Relaxed point defects in ZrTaN3 (Pnma)

Each is one defect in a periodic cell, named by the atoms that it adds and removes. Nearby atoms may have rearranged, and its site needn't be the most stable one. Unless it was free, the lattice is the bulk crystal's, which may come from another functional.

V in place of one Zr atom (N72Ta24VZr23, charge +1), loosely relaxed in r2SCAN:
120
Lattice="5.7356 -9.2843 0 5.7356 9.2843 0 0 0 12.0896" pbc="T T T"
Ta 4.284 -3.877 0.592
Ta 4.264 -0.774 0.578
Ta 10.026 -0.756 0.641
Ta 4.264 2.324 0.579
Ta 10.027 2.303 0.64
Ta 4.284 5.427 0.592
N 6.468 -6.882 0.7
N 6.477 -3.862 0.743
N 0.73 -0.852 0.7
N 6.466 -0.771 0.743
N 6.467 2.322 0.745
N 6.476 5.411 0.744
N 3.06 -2.333 1.244
N 8.805 -2.304 1.239
N 3.107 0.774 1.155
N 8.811 3.849 1.243
N 3.06 3.88 1.245
N 8.781 0.774 1.256
Zr 6.644 -5.468 2.396
Zr 6.646 -2.339 2.433
Zr 6.604 0.774 2.429
Zr 6.647 3.889 2.434
Zr 6.642 7.021 2.398
N 4.947 -7.022 2.636
N 4.931 -3.897 2.602
N 4.898 -0.781 2.594
N 10.677 -0.723 2.635
N 4.898 2.328 2.595
N 4.929 5.443 2.602
V 0.753 0.782 3.161
N 7.775 -3.9 3.433
N 7.759 -0.777 3.444
N 1.947 -0.63 3.441
N 1.949 2.181 3.443
N 7.76 2.324 3.444
N 7.775 5.448 3.433
Zr 3.727 0.772 3.538
Zr 3.781 -5.427 3.599
Zr 3.784 -2.348 3.568
Zr 9.515 -2.311 3.597
Zr 9.414 0.771 3.584
Zr 3.782 3.894 3.567
N 5.856 -8.508 4.825
N 5.924 -5.439 4.841
N 5.91 -2.332 4.81
N 5.887 0.774 4.826
N 5.91 3.88 4.809
N 5.925 6.988 4.84
N 3.567 -0.802 5.247
N 3.567 2.349 5.248
N 3.602 -3.883 5.285
N 9.339 -0.754 5.292
N 9.339 2.304 5.292
N 3.602 5.432 5.285
Ta 7.132 -3.853 5.414
Ta 7.113 -0.772 5.434
Ta 7.113 2.322 5.433
Ta 7.133 5.402 5.415
Ta 7.17 -6.893 5.566
Ta 1.434 -0.841 5.562
Ta 4.33 -5.42 6.645
Ta 4.319 0.774 6.626
Ta 4.33 6.969 6.645
Ta 4.335 -2.334 6.655
Ta 10.033 0.775 6.667
Ta 4.335 3.883 6.654
N 7.866 -5.404 6.801
N 2.13 -2.332 6.8
N 7.855 -2.319 6.784
N 2.106 0.774 6.806
N 7.845 0.774 6.795
N 7.856 3.866 6.783
N 5.58 -6.978 7.235
N 5.527 -0.77 7.225
N 5.528 2.319 7.225
N 5.579 8.528 7.234
N 5.546 -3.87 7.255
N 5.547 5.419 7.255
Zr 7.7 -3.855 8.486
Zr 7.705 -0.768 8.489
Zr 7.705 2.317 8.488
Zr 7.7 5.404 8.486
N 3.696 -5.433 8.631
N 3.684 -2.323 8.637
N 9.432 -2.302 8.631
Zr 1.968 -0.759 8.571
N 3.686 0.775 8.63
N 9.429 0.776 8.649
Zr 1.969 2.307 8.573
N 3.685 3.873 8.636
N 6.557 -5.407 9.48
N 6.557 -2.313 9.474
N 6.562 0.775 9.46
N 6.557 3.863 9.475
N 6.557 6.957 9.48
Zr 4.828 -3.87 9.64
Zr 4.835 -0.772 9.644
N 0.819 0.775 9.566
Zr 4.835 2.32 9.644
Zr 4.827 5.419 9.639
Zr 4.827 -6.96 9.679
Zr 10.562 -0.775 9.679
N 2.697 -3.889 10.864
N 8.433 -3.848 10.862
N 2.709 -0.782 10.89
N 8.419 -0.768 10.863
N 2.708 2.331 10.889
N 8.419 2.318 10.865
N 4.985 -5.412 11.325
N 5.001 -2.337 11.32
N 5.025 0.774 11.297
N 5 3.883 11.321
N 4.984 6.96 11.327
N 10.71 0.774 11.393
Ta 7.212 -5.419 11.456
Ta 1.476 -2.317 11.457
Ta 7.2 -2.321 11.472
Ta 7.2 0.774 11.471
Ta 7.199 3.869 11.472
Ta 1.406 0.775 11.691

V in place of one Zr atom (N72Ta24VZr23, charge -1, atomic moments summing to 1.8 μB), loosely relaxed in r2SCAN:
120
Lattice="5.7356 -9.2843 0 5.7356 9.2843 0 0 0 12.0896" pbc="T T T"
Ta 4.289 -3.882 0.61
Ta 4.287 -0.774 0.585
Ta 10.027 -0.757 0.625
Ta 4.287 2.32 0.585
Ta 10.026 2.303 0.626
Ta 4.289 5.428 0.61
N 6.481 -3.868 0.75
N 6.478 -0.774 0.743
N 6.479 2.32 0.743
N 6.472 -6.995 0.787
N 0.736 -0.743 0.788
N 6.481 5.416 0.75
N 3.121 0.772 1.148
N 3.053 -2.328 1.216
N 8.792 -2.319 1.23
N 8.777 0.772 1.226
N 3.053 3.872 1.216
N 8.792 3.863 1.23
Zr 6.647 -2.341 2.446
Zr 6.646 3.887 2.446
Zr 6.645 -5.483 2.454
V 0.706 0.772 2.464
Zr 6.626 0.772 2.452
Zr 6.646 7.028 2.455
N 4.911 -6.978 2.61
N 4.921 -3.876 2.602
N 4.911 -0.782 2.587
N 10.647 -0.762 2.61
N 4.911 2.326 2.586
N 4.921 5.42 2.602
N 7.784 -3.897 3.443
N 7.779 -0.78 3.448
N 1.99 -0.676 3.415
N 1.989 2.221 3.415
N 7.779 2.325 3.447
N 7.785 5.441 3.443
Zr 3.674 0.772 3.522
Zr 3.771 -5.413 3.603
Zr 3.771 -2.317 3.576
Zr 9.506 -2.326 3.604
Zr 9.504 0.772 3.606
Zr 3.771 3.862 3.575
N 5.923 -5.43 4.82
N 5.923 -2.333 4.824
N 5.916 0.772 4.832
N 5.923 3.878 4.824
N 5.923 6.975 4.82
N 5.869 -8.512 4.871
N 3.612 -3.88 5.287
N 3.591 -0.791 5.255
N 9.337 -0.782 5.303
N 3.591 2.337 5.255
N 9.337 2.328 5.302
N 3.612 5.426 5.288
Ta 7.127 -6.972 5.418
Ta 7.15 -3.873 5.439
Ta 1.392 -0.766 5.418
Ta 7.132 -0.775 5.44
Ta 7.132 2.321 5.439
Ta 7.15 5.42 5.439
Ta 4.334 -2.328 6.639
Ta 4.319 0.772 6.597
Ta 10.071 0.772 6.648
Ta 4.334 3.871 6.639
Ta 4.338 -5.423 6.663
Ta 4.338 6.966 6.663
N 7.868 -5.42 6.792
N 2.132 -2.321 6.792
N 7.865 -2.328 6.802
N 2.131 0.771 6.781
N 7.87 0.772 6.798
N 7.865 3.872 6.801
N 5.544 -0.776 7.237
N 5.545 2.321 7.238
N 5.557 -6.962 7.276
N 5.557 -3.873 7.261
N 5.557 5.418 7.261
N 5.556 8.507 7.276
Zr 7.71 -3.871 8.491
Zr 1.966 -0.771 8.492
Zr 7.713 -0.774 8.493
Zr 1.968 2.316 8.491
Zr 7.714 2.318 8.492
Zr 7.709 5.415 8.491
N 3.693 -2.327 8.639
N 3.692 0.772 8.625
N 3.693 3.873 8.638
N 3.695 -5.418 8.651
N 9.431 -2.32 8.651
N 9.434 0.772 8.655
N 6.569 -5.414 9.496
N 6.566 -2.321 9.486
N 0.835 0.773 9.512
N 6.574 0.773 9.466
N 6.565 3.866 9.485
N 6.569 6.959 9.496
Zr 4.839 -3.87 9.644
Zr 4.836 -0.771 9.628
Zr 4.835 2.315 9.627
Zr 4.839 5.414 9.644
Zr 4.841 -6.967 9.658
Zr 10.578 -0.773 9.658
N 2.696 -3.872 10.868
N 8.432 -3.866 10.868
N 2.706 -0.781 10.883
N 8.432 -0.775 10.864
N 2.706 2.326 10.883
N 8.43 2.32 10.865
N 5.01 -2.338 11.327
N 5.033 0.772 11.299
N 5.011 3.881 11.327
N 5.021 -5.43 11.356
N 10.743 0.772 11.351
N 5.021 6.974 11.356
Ta 7.23 -5.414 11.493
Ta 1.495 -2.326 11.493
Ta 7.201 -2.318 11.485
Ta 7.208 0.771 11.478
Ta 7.201 3.862 11.485
Ta 1.46 0.772 11.563

V in place of one Zr atom (N72Ta24VZr23, atomic moments summing to 0.9 μB), loosely relaxed in r2SCAN:
120
Lattice="5.7356 -9.2843 0 5.7356 9.2843 0 0 0 12.0896" pbc="T T T"
Ta 4.293 -3.884 0.611
Ta 4.279 -0.777 0.593
Ta 10.03 -0.748 0.624
Ta 4.279 2.323 0.593
Ta 10.03 2.293 0.625
Ta 4.292 5.43 0.611
N 6.477 -0.777 0.747
N 6.477 2.323 0.748
N 6.471 -7.009 0.796
N 6.483 -3.872 0.754
N 0.735 -0.729 0.796
N 6.483 5.417 0.755
N 3.053 -2.327 1.225
N 8.807 -2.311 1.238
N 3.05 0.772 1.171
N 8.777 0.772 1.227
N 3.053 3.872 1.225
N 8.808 3.856 1.238
V 0.817 0.771 2.428
Zr 6.656 -5.483 2.456
Zr 6.658 -2.342 2.454
Zr 6.635 0.772 2.459
Zr 6.659 3.886 2.454
Zr 6.655 7.027 2.455
N 4.944 -7.002 2.609
N 4.929 -3.881 2.603
N 4.904 -0.778 2.583
N 10.68 -0.738 2.609
N 4.904 2.323 2.584
N 4.929 5.424 2.603
N 7.792 -3.895 3.444
N 7.789 -0.778 3.448
N 1.975 -0.646 3.406
N 1.975 2.19 3.407
N 7.789 2.321 3.448
N 7.793 5.44 3.443
Zr 3.686 0.772 3.536
Zr 3.784 -5.423 3.607
Zr 3.778 -2.33 3.57
Zr 9.521 -2.316 3.607
Zr 9.528 0.772 3.606
Zr 3.777 3.875 3.571
N 5.87 -8.512 4.845
N 5.922 -5.429 4.814
N 5.921 -2.333 4.819
N 5.91 0.772 4.827
N 5.92 3.878 4.818
N 5.923 6.974 4.814
N 3.581 -0.798 5.242
N 3.581 2.343 5.243
N 3.612 -3.886 5.287
N 9.335 -0.778 5.306
N 9.336 2.323 5.306
N 3.611 5.433 5.288
Ta 7.12 -6.977 5.409
Ta 7.149 -3.874 5.436
Ta 1.385 -0.761 5.409
Ta 7.129 -0.775 5.439
Ta 7.129 2.322 5.438
Ta 7.149 5.419 5.436
Ta 4.333 -2.329 6.638
Ta 4.321 0.771 6.601
Ta 4.333 3.873 6.638
Ta 4.338 -5.423 6.663
Ta 10.068 0.771 6.654
Ta 4.339 6.967 6.664
N 7.865 -5.421 6.788
N 2.13 -2.321 6.788
N 7.859 -2.327 6.802
N 2.132 0.772 6.775
N 7.859 0.772 6.8
N 7.859 3.87 6.802
N 5.537 -0.775 7.234
N 5.536 2.32 7.234
N 5.557 -6.965 7.266
N 5.554 -3.872 7.259
N 5.554 5.417 7.259
N 5.559 8.51 7.266
Zr 7.704 -3.871 8.488
Zr 1.964 -0.774 8.484
Zr 7.71 -0.773 8.494
Zr 1.962 2.319 8.484
Zr 7.708 2.318 8.494
Zr 7.704 5.415 8.488
N 3.689 -2.328 8.64
N 3.687 0.774 8.627
N 3.689 3.873 8.64
N 3.691 -5.418 8.653
N 9.426 -2.322 8.652
N 9.427 0.774 8.65
N 6.566 -5.411 9.496
N 6.561 -2.318 9.491
N 0.835 0.772 9.499
N 6.561 0.772 9.481
N 6.561 3.864 9.491
N 6.566 6.958 9.495
Zr 4.837 -3.87 9.644
Zr 4.826 -0.772 9.626
Zr 4.828 2.317 9.626
Zr 4.837 5.414 9.644
Zr 4.841 -6.968 9.654
Zr 10.575 -0.771 9.653
N 2.695 -3.872 10.878
N 8.431 -3.867 10.878
N 2.693 -0.779 10.88
N 8.429 -0.775 10.873
N 2.694 2.324 10.88
N 8.43 2.321 10.872
N 5.004 -2.328 11.338
N 5.014 0.772 11.327
N 10.745 0.772 11.337
N 5.005 3.872 11.338
N 5.023 -5.432 11.36
N 5.024 6.976 11.359
Ta 7.232 -5.41 11.491
Ta 1.497 -2.33 11.49
Ta 7.198 -2.317 11.489
Ta 1.464 0.773 11.533
Ta 7.206 0.773 11.486
Ta 7.198 3.86 11.489

Rh in place of one Zr atom (N72RhTa24Zr23, charge -1), loosely relaxed in r2SCAN:
120
Lattice="5.7356 -9.2843 0 5.7356 9.2843 0 0 0 12.0896" pbc="T T T"
Ta 4.28 -3.874 0.605
Ta 4.266 -0.772 0.584
Ta 10.027 -0.762 0.609
Ta 4.265 2.322 0.584
Ta 10.025 2.311 0.611
Ta 4.281 5.424 0.602
N 6.453 -6.901 0.684
N 6.477 -3.868 0.748
N 0.718 -0.845 0.676
N 6.471 -0.771 0.748
N 6.471 2.319 0.749
N 6.476 5.416 0.746
N 3.112 0.774 1.146
N 3.059 -2.329 1.231
N 8.794 -2.319 1.229
N 8.791 0.774 1.245
N 3.057 3.877 1.23
N 8.794 3.868 1.23
Zr 6.644 -5.494 2.428
Zr 6.64 -2.342 2.442
Zr 6.599 0.775 2.448
Zr 6.64 3.894 2.441
Zr 6.647 7.049 2.424
N 4.895 -6.942 2.607
N 4.922 -3.875 2.606
N 4.9 -0.775 2.596
N 10.635 -0.788 2.605
N 4.898 2.324 2.596
N 4.922 5.425 2.605
Rh 0.553 0.784 2.894
N 7.771 -3.903 3.438
N 7.76 -0.777 3.447
N 7.76 2.327 3.447
N 7.771 5.454 3.437
N 1.992 -0.681 3.474
Zr 3.67 0.774 3.538
N 1.993 2.237 3.477
Zr 3.767 -5.404 3.607
Zr 3.772 -2.325 3.575
Zr 9.503 -2.329 3.604
Zr 9.438 0.774 3.584
Zr 3.77 3.874 3.572
N 5.908 -5.43 4.85
N 5.914 -2.332 4.824
N 5.898 0.774 4.84
N 5.914 3.882 4.823
N 5.909 6.98 4.849
N 5.91 -8.51 4.898
N 3.601 -3.876 5.287
N 3.602 -0.793 5.28
N 9.323 -0.766 5.297
N 3.603 2.342 5.281
N 9.324 2.316 5.297
N 3.601 5.426 5.286
Ta 7.13 -3.865 5.427
Ta 7.121 -0.772 5.445
Ta 7.121 2.323 5.444
Ta 7.13 5.417 5.426
Ta 7.166 -6.937 5.484
Ta 1.429 -0.797 5.481
Ta 4.328 0.774 6.617
Ta 4.337 -5.422 6.652
Ta 4.336 -2.327 6.652
Ta 10.045 0.774 6.662
Ta 4.335 3.874 6.651
Ta 4.336 6.969 6.652
N 7.87 -5.41 6.805
N 2.134 -2.326 6.805
N 7.862 -2.327 6.794
N 2.135 0.774 6.813
N 7.858 0.774 6.8
N 7.862 3.875 6.794
N 5.554 -0.776 7.249
N 5.555 2.325 7.249
N 5.556 -6.976 7.265
N 5.551 -3.871 7.263
N 5.551 5.419 7.262
N 5.555 8.525 7.264
Zr 7.709 -3.867 8.489
Zr 1.974 -0.759 8.541
Zr 7.703 -0.773 8.496
Zr 1.974 2.306 8.545
Zr 7.704 2.321 8.496
Zr 7.709 5.414 8.487
N 3.694 -5.425 8.64
N 3.691 -2.32 8.643
N 9.429 -2.312 8.64
N 3.702 0.774 8.64
N 3.692 3.867 8.643
N 9.425 0.774 8.653
N 6.561 -5.413 9.482
N 6.563 -2.32 9.484
N 6.573 0.775 9.472
N 6.564 3.868 9.484
N 6.561 6.961 9.48
Zr 4.829 -3.868 9.642
Zr 4.837 -0.771 9.642
N 0.827 0.774 9.552
Zr 4.837 2.317 9.642
Zr 4.829 5.414 9.641
Zr 4.834 -6.962 9.66
Zr 10.57 -0.776 9.658
N 2.695 -3.883 10.859
N 8.429 -3.856 10.86
N 2.714 -0.782 10.886
N 8.426 -0.773 10.872
N 2.713 2.329 10.888
N 8.427 2.32 10.873
N 4.99 -5.399 11.322
N 5.009 -2.336 11.326
N 5.035 0.773 11.304
N 5.008 3.88 11.325
N 4.986 6.943 11.319
N 10.711 0.773 11.368
Ta 7.21 -5.42 11.461
Ta 1.475 -2.319 11.456
Ta 7.2 -2.323 11.484
Ta 7.201 0.773 11.483
Ta 7.199 3.869 11.484
Ta 1.413 0.772 11.662

Rh in place of one Zr atom (N72RhTa24Zr23, charge +1), loosely relaxed in r2SCAN:
120
Lattice="5.7356 -9.2843 0 5.7356 9.2843 0 0 0 12.0896" pbc="T T T"
Ta 9.719 2.308 0.447
Ta 4.332 -3.879 0.591
Ta 4.262 -0.782 0.595
Ta 10.065 -0.782 0.564
Ta 4.214 2.308 0.59
Ta 4.267 5.414 0.616
N 0.721 -0.879 0.675
N 6.469 -0.752 0.72
N 6.452 2.321 0.716
N 6.472 5.388 0.721
N 6.492 -3.822 0.756
N 5.891 -6.865 1.161
N 3.074 -2.344 1.198
N 8.802 -2.311 1.208
N 3.067 0.748 1.153
N 8.76 0.745 1.242
N 2.993 3.883 1.235
N 8.796 3.883 1.26
N 5.196 -7.013 2.448
Zr 6.665 -2.293 2.434
Zr 6.606 0.789 2.439
Zr 6.651 3.888 2.435
Zr 6.666 7.03 2.415
Zr 6.692 -5.374 2.536
N 4.938 -3.877 2.599
N 4.924 -0.77 2.583
N 10.65 -0.792 2.587
N 4.897 2.319 2.579
N 4.932 5.406 2.592
Rh 0.618 0.694 2.962
N 7.793 -0.751 3.43
N 7.801 2.322 3.412
N 7.802 5.425 3.421
N 7.819 -3.819 3.465
N 2.072 -0.793 3.48
N 2.034 2.25 3.489
Zr 3.783 -5.386 3.599
Zr 3.784 -2.317 3.577
Zr 9.528 -2.335 3.609
Zr 9.463 0.746 3.551
Zr 3.686 0.765 3.554
Zr 3.805 3.86 3.605
N 5.95 -5.408 4.815
N 5.927 -2.309 4.82
N 5.923 0.787 4.823
N 5.937 3.868 4.8
N 5.923 6.961 4.829
N 5.943 -8.526 4.951
N 9.394 2.32 5.222
N 3.623 -3.88 5.263
N 3.64 -0.772 5.299
N 9.349 -0.761 5.27
N 3.638 2.336 5.299
N 3.632 5.411 5.301
Ta 7.161 -3.845 5.441
Ta 7.138 -0.762 5.429
Ta 7.157 2.323 5.417
Ta 7.145 5.407 5.405
Ta 1.454 -0.814 5.465
Ta 1.459 2.348 5.477
Ta 4.367 -5.415 6.644
Ta 4.348 -2.309 6.631
Ta 4.347 0.782 6.623
Ta 10.079 0.769 6.637
Ta 4.35 6.957 6.646
Ta 4.354 3.863 6.666
N 7.884 -5.408 6.798
N 2.146 -2.334 6.785
N 7.881 -2.31 6.781
N 2.163 0.77 6.807
N 7.891 0.793 6.776
N 7.888 3.861 6.769
N 5.568 -3.863 7.246
N 5.576 -6.965 7.25
N 5.58 -0.766 7.263
N 5.587 2.326 7.262
N 5.568 5.407 7.27
N 5.558 8.507 7.267
Zr 7.705 -3.868 8.476
Zr 1.975 -0.767 8.501
Zr 7.711 -0.769 8.482
Zr 1.976 2.309 8.51
Zr 7.741 2.322 8.472
Zr 7.711 5.41 8.471
N 3.712 -5.425 8.622
N 3.695 -2.312 8.629
N 9.431 -2.329 8.633
N 9.446 0.784 8.635
N 3.705 0.794 8.655
N 3.694 3.844 8.656
N 6.582 -5.407 9.461
N 6.567 -2.311 9.471
N 0.847 0.763 9.505
N 6.584 0.788 9.473
N 6.568 3.855 9.481
N 6.561 6.953 9.471
Zr 4.894 -6.958 9.637
Zr 4.838 -3.868 9.609
Zr 4.835 -0.769 9.612
Zr 10.573 -0.773 9.61
Zr 4.874 2.314 9.617
Zr 4.827 5.407 9.623
N 2.689 -3.9 10.843
N 8.386 -3.867 10.832
N 2.668 -0.78 10.856
N 8.426 -0.759 10.861
N 8.45 2.327 10.881
N 2.541 2.325 11.074
N 5.03 -5.39 11.289
N 5.003 -2.318 11.318
N 4.987 0.78 11.29
N 10.758 0.769 11.34
N 4.953 3.864 11.314
N 4.972 6.913 11.314
Ta 7.19 6.912 11.444
Ta 7.213 -5.314 11.482
Ta 7.189 -2.286 11.464
Ta 7.139 0.759 11.479
Ta 7.137 3.881 11.466
Ta 1.462 0.646 11.597

Rh in place of one Zr atom (N72RhTa24Zr23, charge +3), loosely relaxed in r2SCAN:
120
Lattice="5.7356 -9.2843 0 5.7356 9.2843 0 0 0 12.0896" pbc="T T T"
Ta 4.269 -0.847 0.521
Ta 4.359 2.406 0.517
Ta 4.333 -3.901 0.604
N 0.742 -0.955 0.599
Ta 10.054 -0.758 0.562
Ta 9.67 2.319 0.573
Ta 4.278 5.459 0.614
N 6.52 -3.863 0.738
N 6.451 -0.786 0.719
N 6.489 2.33 0.727
N 6.47 5.393 0.705
N 3.068 -2.328 1.222
N 8.812 -2.295 1.233
N 8.712 0.711 1.241
N 2.861 1.076 1.229
N 3.037 3.905 1.182
N 8.727 3.918 1.244
N 1.6 1.596 1.289
N 4.964 -6.919 2.417
Zr 6.665 -2.326 2.439
Zr 6.591 0.789 2.447
Zr 6.657 3.911 2.447
Zr 6.68 7.051 2.389
Zr 6.679 -5.471 2.463
N 4.855 -0.703 2.535
N 4.933 -3.866 2.581
N 10.688 -0.741 2.569
N 4.898 2.333 2.565
N 4.936 5.441 2.588
Rh 0.624 0.802 2.806
N 7.783 -3.889 3.426
N 7.778 -0.76 3.43
N 7.783 2.334 3.428
N 7.793 5.468 3.425
N 2.018 -0.671 3.46
Zr 3.794 -5.39 3.603
Zr 3.783 -2.298 3.558
Zr 9.532 -2.298 3.587
Zr 3.694 0.801 3.615
Zr 9.474 0.803 3.56
N 2.016 2.265 3.561
Zr 3.795 3.892 3.585
N 5.901 -5.413 4.829
N 5.916 -2.311 4.79
N 5.904 0.789 4.824
N 5.929 3.885 4.812
N 5.912 6.987 4.832
N 5.901 -8.488 4.858
N 3.61 -3.87 5.273
N 3.613 -0.783 5.273
N 9.334 -0.746 5.273
N 9.349 2.324 5.263
N 3.628 2.356 5.306
N 3.607 5.437 5.272
Ta 7.131 -3.848 5.409
Ta 1.417 -0.782 5.449
Ta 7.128 -0.756 5.42
Ta 7.14 2.334 5.427
Ta 7.139 5.429 5.41
Ta 7.16 -6.926 5.522
Ta 4.355 -5.417 6.647
Ta 4.329 -2.32 6.623
Ta 4.34 0.781 6.632
Ta 10.056 0.779 6.647
Ta 4.336 3.872 6.648
Ta 4.328 6.965 6.619
N 7.862 -5.388 6.8
N 2.133 -2.32 6.784
N 7.849 -2.314 6.776
N 2.131 0.776 6.797
N 7.862 0.785 6.802
N 7.881 3.871 6.797
N 5.552 8.527 7.241
N 5.567 -6.969 7.254
N 5.546 -3.862 7.262
N 5.551 -0.77 7.258
N 5.561 2.327 7.273
N 5.547 5.421 7.258
Zr 7.679 -3.857 8.455
Zr 1.962 -0.783 8.468
Zr 7.691 -0.764 8.471
Zr 1.943 2.318 8.525
Zr 7.727 2.319 8.484
Zr 7.703 5.398 8.461
N 3.686 -2.328 8.632
N 9.411 -2.313 8.613
N 3.675 0.776 8.642
N 3.669 3.853 8.642
N 3.703 -5.443 8.674
N 9.424 0.783 8.664
N 6.54 -5.395 9.496
N 6.538 -2.306 9.494
N 0.802 0.734 9.499
N 6.535 0.777 9.51
N 6.555 3.857 9.48
N 6.557 6.948 9.46
Zr 4.804 -3.869 9.616
Zr 4.813 -0.772 9.6
Zr 10.544 -0.798 9.607
Zr 4.839 2.317 9.581
Zr 4.812 5.414 9.601
Zr 4.861 -6.984 9.71
N 8.418 -3.838 10.805
N 2.75 -3.932 10.857
N 2.722 -0.819 10.869
N 8.438 -0.759 10.874
N 2.598 2.286 10.941
N 8.432 2.308 10.893
N 4.974 3.876 11.308
N 4.951 6.922 11.289
Ta 7.326 -5.338 11.446
N 4.998 -2.33 11.366
N 4.935 0.784 11.364
Ta 7.177 6.882 11.426
Ta 7.196 -2.299 11.466
Ta 1.436 0.619 11.486
Ta 7.144 0.747 11.49
N 10.773 0.837 11.455
Ta 7.166 3.87 11.456
N 5.153 -5.593 11.554

Rh in place of one Zr atom (N72RhTa24Zr23, charge -3), loosely relaxed in r2SCAN:
120
Lattice="5.7356 -9.2843 0 5.7356 9.2843 0 0 0 12.0896" pbc="T T T"
Ta 4.279 -3.882 0.616
Ta 4.276 -0.775 0.596
Ta 10.006 -0.736 0.583
Ta 4.275 2.325 0.596
Ta 10.005 2.286 0.582
Ta 4.278 5.431 0.616
N 6.451 -6.892 0.689
N 6.474 -3.865 0.75
N 0.718 -0.844 0.69
N 6.459 -0.781 0.759
N 6.459 2.331 0.759
N 6.474 5.415 0.751
N 3.118 0.774 1.136
N 3.06 -2.323 1.202
N 8.768 -2.331 1.206
N 8.711 0.774 1.202
N 3.058 3.871 1.203
N 8.768 3.88 1.208
Rh 6.004 -8.51 1.905
Zr 6.641 -5.502 2.459
Zr 6.637 -2.342 2.455
Zr 6.62 0.774 2.472
Zr 6.635 3.891 2.454
Zr 6.641 7.052 2.459
N 4.887 -6.891 2.605
N 4.912 -3.869 2.604
N 4.897 -0.768 2.607
N 10.622 -0.846 2.605
N 4.896 2.315 2.607
N 4.912 5.417 2.604
N 7.772 -3.888 3.447
N 7.784 -0.779 3.45
N 7.785 2.327 3.449
N 7.773 5.436 3.446
N 2.045 -0.816 3.493
Zr 3.624 0.774 3.526
N 2.045 2.363 3.492
Zr 3.758 -5.399 3.602
Zr 3.76 -2.308 3.611
Zr 9.493 -2.338 3.605
Zr 9.567 0.774 3.601
Zr 3.762 3.856 3.611
N 5.918 -2.324 4.833
N 5.932 0.774 4.839
N 5.919 3.873 4.832
N 5.89 -5.403 4.861
N 5.888 6.951 4.862
N 5.848 -8.511 5
N 3.605 -3.858 5.297
N 3.627 -0.756 5.306
N 9.339 -0.783 5.301
N 3.627 2.306 5.305
N 9.339 2.332 5.3
N 3.605 5.407 5.298
Ta 7.119 -6.971 5.405
Ta 7.138 -3.878 5.439
Ta 1.383 -0.764 5.406
Ta 7.148 -0.772 5.441
Ta 7.148 2.321 5.44
Ta 7.138 5.428 5.438
Ta 4.339 -2.309 6.649
Ta 4.328 0.774 6.612
Ta 4.339 3.857 6.65
Ta 4.335 -5.415 6.661
Ta 10.087 0.774 6.657
Ta 4.335 6.962 6.662
N 7.869 -5.423 6.792
N 2.133 -2.314 6.792
N 7.871 -2.327 6.797
N 2.137 0.774 6.793
N 7.883 0.774 6.792
N 7.871 3.875 6.796
N 5.537 -6.944 7.318
N 5.557 -3.862 7.277
N 5.576 -0.776 7.268
N 5.576 2.326 7.267
N 5.556 5.41 7.278
N 5.537 8.493 7.318
Zr 7.704 -3.869 8.492
Zr 1.976 -0.769 8.485
Zr 7.71 -0.772 8.496
Zr 1.977 2.318 8.484
Zr 7.71 2.321 8.495
Zr 7.705 5.418 8.493
N 3.693 -2.318 8.641
N 3.706 0.775 8.631
N 3.694 3.868 8.64
N 3.683 -5.405 8.652
N 9.419 -2.33 8.653
N 9.427 0.774 8.654
N 6.567 -5.418 9.485
N 6.571 -2.316 9.485
N 0.851 0.775 9.498
N 6.584 0.775 9.474
N 6.571 3.865 9.486
N 6.567 6.967 9.485
Zr 4.846 -6.965 9.638
Zr 4.837 -3.866 9.642
Zr 4.844 -0.768 9.634
Zr 10.582 -0.77 9.638
Zr 4.844 2.317 9.634
Zr 4.837 5.414 9.644
N 2.681 -3.865 10.851
N 8.417 -3.87 10.851
N 2.714 -0.777 10.858
N 8.429 -0.775 10.887
N 2.714 2.326 10.859
N 8.429 2.324 10.888
N 4.988 -5.385 11.321
N 5.011 -2.328 11.322
N 5.042 0.774 11.3
N 10.722 0.773 11.266
N 5.011 3.875 11.323
N 4.988 6.932 11.322
Ta 7.207 -5.409 11.478
Ta 1.472 -2.328 11.478
Ta 7.197 -2.328 11.497
Ta 1.478 0.773 11.528
Ta 7.202 0.773 11.514
Ta 7.197 3.876 11.497
